Relaxed structures from a DFT study of interstitial H near the interface of SiO2 on the polar faces of GaN

They can include metastable forms and reference structures, such as a clean host or a free molecule. Learned potentials proposed many of the starting structures, and made any amorphous part.

A periodic cell (Ga79H7N75O73Si33, net moment 1 μB), relaxed in HSE06:
267
Lattice="11.4786 0 0 -0.4415 11.4701 0 0.483 -0.349 25.1699" pbc="T T T"
N 2.3 8.857 0.438
N 8.455 7.212 0.506
N 4.589 11.122 0.609
N 9.379 4.191 0.704
N 6.243 4.887 0.741
N 3.216 5.743 0.722
N 0.114 6.49 0.721
N 5.407 8.017 0.691
N 1.886 0.468 0.848
N 10.706 9.572 0.826
N 7.715 10.358 0.849
N 10.307 1.196 0.908
N 7.192 1.932 0.901
N 1.005 3.476 0.851
N 4.105 2.728 0.966
Ga 4.069 9.355 1.218
Ga 8.008 5.44 1.26
Ga 1.875 7.072 1.267
Ga 10.249 7.744 1.254
Ga 7.194 8.552 1.323
Ga 1.025 10.097 1.315
Ga 6.753 0.12 1.387
Ga 3.714 0.89 1.354
Ga 8.971 2.44 1.437
Ga 2.759 4.002 1.436
Ga 11.119 4.748 1.363
Ga 4.994 6.207 1.369
Ga 0.558 1.71 1.497
Ga 5.874 3.194 1.521
Ga 9.45 10.896 1.491
N 1.892 7.052 3.248
N 10.244 7.78 3.241
N 4.085 9.322 3.217
N 6.746 0.125 3.345
N 3.672 0.895 3.331
N 11.141 4.729 3.319
N 8.053 5.501 3.25
N 4.98 6.261 3.309
N 7.184 8.54 3.275
N 1.016 10.075 3.276
N 0.577 1.682 3.416
N 8.945 2.443 3.387
N 5.862 3.196 3.434
N 2.76 3.983 3.367
N 9.412 10.85 3.413
Ga 3.21 5.776 3.942
Ga 0.113 6.528 3.899
Ga 8.5 7.265 3.931
Ga 5.408 8.053 3.917
Ga 2.342 8.821 3.926
Ga 10.736 9.545 3.94
Ga 1.905 0.381 3.96
Ga 10.282 1.174 4.018
Ga 7.184 1.905 4.004
Ga 4.078 2.684 3.997
Ga 0.993 3.478 3.992
Ga 9.368 4.246 3.957
Ga 6.31 5.002 3.973
Ga 7.63 10.318 3.965
Ga 4.538 11.083 3.955
N 1.889 0.38 5.912
N 7.168 1.915 5.939
N 4.072 2.693 5.946
N 0.991 3.462 5.922
N 9.365 4.245 5.907
N 6.299 5.003 5.92
N 3.223 5.763 5.888
N 0.121 6.522 5.871
N 8.5 7.276 5.893
N 5.42 8.05 5.889
N 2.345 8.828 5.886
N 10.742 9.556 5.893
N 7.63 10.322 5.919
N 4.54 11.088 5.918
N 10.28 1.163 5.964
Ga 3.646 0.892 6.546
Ga 8.934 2.452 6.527
Ga 5.853 3.216 6.546
Ga 2.745 3.994 6.546
Ga 11.142 4.731 6.521
Ga 1.9 7.037 6.495
Ga 10.265 7.79 6.528
Ga 9.409 10.817 6.535
Ga 6.75 0.127 6.558
Ga 0.589 1.671 6.556
Ga 8.047 5.509 6.582
Ga 4.978 6.271 6.562
Ga 7.182 8.545 6.56
Ga 4.107 9.309 6.564
Ga 1.01 10.08 6.564
N 1.923 7.04 8.422
N 6.76 0.133 8.513
N 3.638 0.896 8.497
N 0.603 1.663 8.512
N 8.917 2.449 8.454
N 5.84 3.224 8.492
N 2.713 4.005 8.486
N 11.136 4.71 8.464
N 8.027 5.504 8.546
N 4.984 6.267 8.525
N 10.257 7.793 8.481
N 7.193 8.551 8.524
N 4.122 9.309 8.539
N 1.011 10.086 8.54
N 9.43 10.804 8.485
Ga 10.264 1.167 9
Ga 4.045 2.723 9.049
Ga 0.154 6.515 8.988
Ga 7.16 1.943 9.117
Ga 9.367 4.216 9.116
Ga 2.328 8.79 9.129
Ga 4.542 11.127 9.111
Ga 1.903 0.39 9.214
Ga 0.971 3.455 9.172
Ga 6.259 4.98 9.228
Ga 3.209 5.767 9.165
Ga 8.506 7.278 9.186
Ga 5.457 8.02 9.193
Ga 10.743 9.538 9.194
Ga 7.669 10.335 9.153
N 10.229 1.179 10.876
N 3.983 2.754 10.933
N 0.217 6.516 10.853
N 7.12 1.951 11.064
N 9.351 4.201 11.053
N 3.222 5.761 11.088
N 2.368 8.796 11.076
N 7.737 10.364 11.1
N 4.53 11.145 11.094
N 0.892 3.425 11.193
N 6.211 4.951 11.241
N 8.504 7.266 11.164
N 5.48 8.047 11.212
N 10.787 9.481 11.235
N 1.925 0.4 11.27
Ga 4.123 9.335 11.452
Ga 8.918 2.41 11.644
Ga 11.098 4.838 11.588
Ga 6.795 0.155 11.681
Ga 3.743 1.042 11.717
Ga 0.43 1.568 11.681
Ga 5.714 3.114 11.708
Ga 10.343 7.591 11.652
Ga 9.535 10.903 11.658
Ga 2.71 3.993 11.772
Ga 8.015 5.444 11.756
Ga 1.888 6.995 11.766
Ga 4.908 6.263 11.945
Ga 7.265 8.617 11.87
Ga 1.092 10.028 11.908
O 10.623 6.036 13.04
O 10.957 0.327 13.161
O 4.874 2.051 13.192
H 2.719 3.925 13.302
H 1.668 6.934 13.28
O 6.645 -0.155 13.423
O 8.948 1.993 13.407
O 8.185 5.297 13.545
O 7.396 8.95 13.66
O 1.482 9.763 13.651
O 4.783 6.378 13.771
Si 9.826 0.928 14.228
Si 9.602 5.572 14.23
Si 7.071 10.367 14.38
O 8.498 11.125 14.72
Si 4.95 2.417 14.796
O 6.053 3.624 14.874
O 3.148 8.061 14.917
Si 2.38 9.481 14.942
O 10.142 4.248 14.956
O 3.546 10.619 14.967
Si 3.923 6.658 15.108
O 3.502 2.905 15.319
O 2.812 5.471 15.302
O 9.614 6.818 15.263
O 10.585 1.676 15.441
O 5.413 1.189 15.724
O 0.977 3.492 15.674
O 6.108 10.247 15.691
Si 10.89 3.196 15.92
Si 2.486 4.014 15.917
O 7.37 5.821 16.026
Si 4.739 11.071 15.969
Si 6.775 4.297 16.16
O 1.518 9.557 16.292
Si 8.515 6.927 16.429
O 4.783 6.756 16.522
O 7.902 3.279 16.697
O 8.183 8.502 16.658
O 10.491 9.849 16.852
O 5.627 4.424 17.299
O 10.347 3.328 17.457
O 2.62 4.11 17.5
Si 0.484 9.575 17.502
Si 9.014 9.631 17.486
O 4.253 10.794 17.485
O 8.105 10.954 17.679
Si 5.271 5.916 17.842
O 9.115 6.45 17.852
Si 8.821 3.185 18.035
O 0.526 8.152 18.297
O 0.897 10.78 18.52
O 6.603 6.41 18.674
O 8.569 1.804 18.815
Si 2.748 4.851 18.909
O 4.065 5.802 18.905
Si 4.884 -0.198 19.018
Si 8.011 0.301 18.987
Si 8.137 5.954 19.047
O 9.373 9.185 19.006
O 8.364 4.347 19.078
O 6.425 0.254 19.154
O 1.46 5.785 19.201
O 3.997 1.137 19.274
Si 0.99 7.284 19.587
O 2.907 3.635 19.938
Si 1.195 -0.156 20.049
O 4.028 10.028 19.998
O 2.268 8.027 20.233
O 1.651 1.38 20.271
Si 3.13 2.079 20.275
O 8.158 11.073 20.332
O 8.603 6.608 20.438
Si 9.434 10.093 20.352
O 10.699 11.085 20.479
O 11.23 7.124 20.641
Si 2.871 9.356 20.93
O 1.682 10.444 21.036
H 6.551 4.074 21.252
Si 9.766 7.353 21.284
O 9.477 8.938 21.465
O 3.961 2.179 21.654
O 5.344 0.037 22.347
O 3.241 8.915 22.456
Si 4.826 1.476 22.803
O 9.646 6.752 22.808
O 5.723 8.959 23.419
O 4.916 4.477 23.517
O 11.059 4.603 23.547
O 1.128 7.649 23.519
O 6.035 2.243 23.569
O 9.788 2.239 23.618
O 8.368 4.423 23.648
O 2.329 5.046 23.566
O 1.116 1.178 23.74
O 6.97 6.565 23.655
O 7.786 -0.251 23.816
O 4.274 6.914 23.81
O 8.315 8.635 23.831
Si 2.299 8.698 23.778
Ga 5.6 10.699 23.786
O 9.904 10.652 23.837
O 3.691 1.046 23.947
Ga 0.768 5.901 23.931
Si 8.524 7.049 23.935
O 1.665 10.201 23.871
Ga 6.604 4.007 23.95
Ga 10.85 0.893 24.103
Si 9.795 3.774 24.051
Si 3.775 5.388 24.098
Si 5.734 7.559 24.092
Si 2.314 0.279 24.26
Si 8.441 10.165 24.251
H 7.647 1.548 25.047
H 1.498 3.073 25
H 11.132 9.344 24.982
H 4.665 2.398 25.122

A periodic cell (Ga79H7N75O73Si33, charge -1), relaxed in HSE06:
267
Lattice="11.4786 0 0 -0.4415 11.4701 0 0.483 -0.349 25.1699" pbc="T T T"
N 2.315 8.864 0.445
N 8.489 7.254 0.532
N 4.599 11.144 0.609
N 9.404 4.217 0.741
N 5.413 8.051 0.715
N 3.225 5.779 0.802
N 0.133 6.501 0.756
N 10.724 9.598 0.842
N 1.901 0.481 0.854
N 10.322 1.222 0.928
N 7.204 1.971 0.885
N 4.133 2.764 0.942
N 1.035 3.494 0.883
N 7.721 10.392 0.855
N 6.293 5.023 1.071
Ga 4.085 9.381 1.223
Ga 3.74 0.936 1.33
Ga 8.04 5.482 1.305
Ga 1.889 7.087 1.299
Ga 10.268 7.765 1.266
Ga 7.203 8.576 1.337
Ga 1.046 10.113 1.325
Ga 6.761 0.166 1.377
Ga 8.976 2.473 1.45
Ga 11.138 4.758 1.394
Ga 5.006 6.26 1.446
Ga 0.578 1.729 1.507
Ga 5.904 3.285 1.463
Ga 2.795 4.024 1.47
Ga 9.459 10.92 1.498
N 4.096 9.358 3.232
N 6.762 0.152 3.344
N 3.685 0.926 3.324
N 8.124 5.543 3.328
N 1.896 7.083 3.284
N 10.267 7.814 3.262
N 7.199 8.569 3.296
N 1.034 10.1 3.289
N 0.594 1.703 3.431
N 8.963 2.467 3.406
N 5.874 3.2 3.436
N 2.782 4.005 3.402
N 11.17 4.748 3.352
N 4.963 6.327 3.401
N 9.427 10.874 3.425
Ga 6.331 5.029 3.901
Ga 0.124 6.553 3.917
Ga 5.42 8.097 3.948
Ga 2.36 8.847 3.94
Ga 10.755 9.572 3.948
Ga 4.551 11.119 3.948
Ga 1.928 0.407 3.959
Ga 10.296 1.199 4.023
Ga 7.192 1.937 4.002
Ga 4.11 2.709 3.999
Ga 1.018 3.497 4.008
Ga 9.396 4.269 3.987
Ga 3.215 5.805 3.975
Ga 8.524 7.3 3.96
Ga 7.642 10.347 3.966
N 1.906 0.402 5.921
N 7.186 1.936 5.949
N 1.006 3.48 5.944
N 9.387 4.26 5.941
N 6.315 5.025 5.906
N 3.226 5.784 5.924
N 0.132 6.545 5.896
N 8.516 7.311 5.927
N 5.436 8.086 5.923
N 2.359 8.851 5.907
N 10.758 9.58 5.908
N 7.644 10.349 5.93
N 4.553 11.114 5.924
N 10.297 1.182 5.976
N 4.086 2.714 5.961
Ga 3.662 0.917 6.547
Ga 8.948 2.469 6.535
Ga 5.871 3.248 6.532
Ga 11.159 4.752 6.536
Ga 4.999 6.288 6.548
Ga 1.911 7.061 6.511
Ga 10.28 7.814 6.542
Ga 9.422 10.84 6.538
Ga 6.763 0.153 6.557
Ga 0.604 1.69 6.562
Ga 2.761 4.012 6.555
Ga 8.055 5.529 6.572
Ga 7.198 8.575 6.575
Ga 4.119 9.338 6.575
Ga 1.025 10.104 6.57
N 1.932 7.061 8.443
N 6.771 0.151 8.521
N 3.649 0.914 8.505
N 0.615 1.68 8.526
N 8.929 2.463 8.468
N 5.853 3.243 8.494
N 2.726 4.022 8.5
N 11.15 4.729 8.484
N 4.997 6.285 8.527
N 10.272 7.812 8.5
N 7.205 8.573 8.543
N 9.441 10.824 8.495
N 8.039 5.522 8.552
N 4.131 9.33 8.556
N 1.022 10.106 8.552
Ga 10.276 1.185 9.006
Ga 4.061 2.741 9.046
Ga 0.165 6.533 9.002
Ga 7.169 1.962 9.115
Ga 9.377 4.233 9.117
Ga 2.337 8.809 9.137
Ga 4.553 11.147 9.113
Ga 1.916 0.407 9.216
Ga 0.985 3.474 9.176
Ga 6.271 4.998 9.222
Ga 3.225 5.786 9.164
Ga 8.517 7.293 9.187
Ga 5.467 8.035 9.191
Ga 10.753 9.558 9.198
Ga 7.68 10.356 9.158
N 10.242 1.193 10.887
N 3.992 2.766 10.933
N 0.224 6.529 10.871
N 7.128 1.964 11.07
N 9.36 4.211 11.061
N 3.232 5.776 11.091
N 2.377 8.81 11.088
N 7.745 10.379 11.108
N 4.537 11.16 11.095
N 0.903 3.441 11.203
N 6.219 4.964 11.243
N 8.514 7.276 11.17
N 5.487 8.058 11.218
N 10.793 9.494 11.236
N 1.935 0.412 11.285
Ga 4.134 9.35 11.448
Ga 8.925 2.421 11.65
Ga 11.105 4.85 11.597
Ga 6.801 0.168 11.682
Ga 3.752 1.056 11.722
Ga 0.446 1.588 11.67
Ga 5.722 3.127 11.7
Ga 10.349 7.608 11.652
Ga 9.542 10.914 11.665
Ga 2.724 4.008 11.771
Ga 8.022 5.455 11.754
Ga 1.899 7.007 11.772
Ga 4.917 6.274 11.946
Ga 7.273 8.627 11.863
Ga 1.093 10.037 11.91
O 10.626 6.032 13.06
O 10.937 0.304 13.176
O 4.86 2.036 13.19
H 2.742 3.934 13.3
H 1.682 6.925 13.285
O 6.633 -0.162 13.421
O 8.936 1.981 13.411
O 8.178 5.296 13.544
O 7.399 8.947 13.656
O 1.439 9.726 13.656
O 4.784 6.37 13.777
Si 9.809 0.913 14.233
Si 9.593 5.563 14.235
Si 7.057 10.357 14.376
O 8.471 11.123 14.74
Si 4.926 2.393 14.794
O 6.031 3.596 14.877
O 3.14 8.043 14.923
Si 2.349 9.451 14.937
O 3.507 10.6 14.95
O 10.117 4.232 14.962
Si 3.915 6.64 15.109
O 3.479 2.883 15.318
O 2.8 5.453 15.289
O 9.595 6.796 15.283
O 10.57 1.659 15.447
O 5.381 1.16 15.72
O 0.954 3.481 15.663
O 6.077 10.217 15.671
Si 10.869 3.18 15.922
Si 2.465 3.999 15.906
Si 4.709 11.039 15.949
O 7.345 5.786 16.026
Si 6.752 4.264 16.167
O 1.481 9.51 16.284
Si 8.486 6.891 16.441
O 4.763 6.726 16.53
O 7.879 3.245 16.698
O 8.132 8.462 16.663
O 10.445 9.793 16.834
O 5.601 4.391 17.302
O 10.326 3.304 17.459
O 2.588 4.104 17.488
Si 0.437 9.508 17.486
Si 8.97 9.592 17.481
O 4.228 10.736 17.458
O 8.062 10.917 17.67
Si 5.246 5.882 17.851
O 9.081 6.414 17.863
Si 8.798 3.151 18.037
O 0.475 8.079 18.267
O 0.847 10.701 18.511
O 6.577 6.374 18.679
O 8.545 1.763 18.803
Si 2.717 4.823 18.908
O 4.035 5.771 18.909
Si 4.841 -0.239 18.988
Si 7.968 0.267 18.977
O 9.332 9.151 18.999
O 6.378 0.233 19.132
O 8.342 4.308 19.079
Si 8.108 5.913 19.064
O 3.932 1.089 19.199
O 1.432 5.752 19.217
Si 0.949 7.252 19.584
O 2.874 3.587 19.912
Si 1.145 -0.205 20.027
O 3.986 9.989 19.965
O 1.566 1.348 20.169
Si 3.054 2.017 20.208
O 2.216 8.026 20.207
Si 9.386 10.054 20.349
O 8.108 11.034 20.32
O 8.58 6.572 20.446
O 10.655 11.039 20.469
O 11.195 7.102 20.64
Si 2.84 9.336 20.929
O 1.663 10.444 21.027
Si 9.735 7.319 21.301
H 6.646 4.356 21.492
O 9.433 8.905 21.46
O 3.836 2.035 21.602
O 5.201 -0.147 22.322
O 3.207 8.855 22.439
Si 4.771 1.345 22.705
O 9.628 6.734 22.821
Ga 6.602 3.909 22.967
O 6.061 2.12 23.235
O 5.697 8.924 23.441
O 1.135 7.617 23.546
O 9.813 2.257 23.631
O 11.037 4.626 23.581
O 2.382 4.992 23.645
O 1.131 1.17 23.739
O 7.002 6.584 23.673
O 7.766 -0.268 23.786
O 4.996 4.315 23.844
O 8.294 4.348 23.762
O 4.328 6.821 23.8
Si 2.295 8.68 23.79
O 8.346 8.652 23.844
Ga 5.587 10.668 23.78
O 9.901 10.684 23.844
O 3.708 1.03 23.95
O 1.679 10.192 23.872
Ga 0.812 5.859 23.974
Si 8.535 7.064 23.969
Ga 10.865 0.918 24.127
Si 9.76 3.792 24.086
Si 5.75 7.526 24.12
Si 3.843 5.313 24.189
Si 2.326 0.272 24.267
Si 8.442 10.184 24.257
H 7.679 1.617 25.031
H 1.539 3.105 25.031
H 11.147 9.365 24.997
H 4.672 2.515 25.098
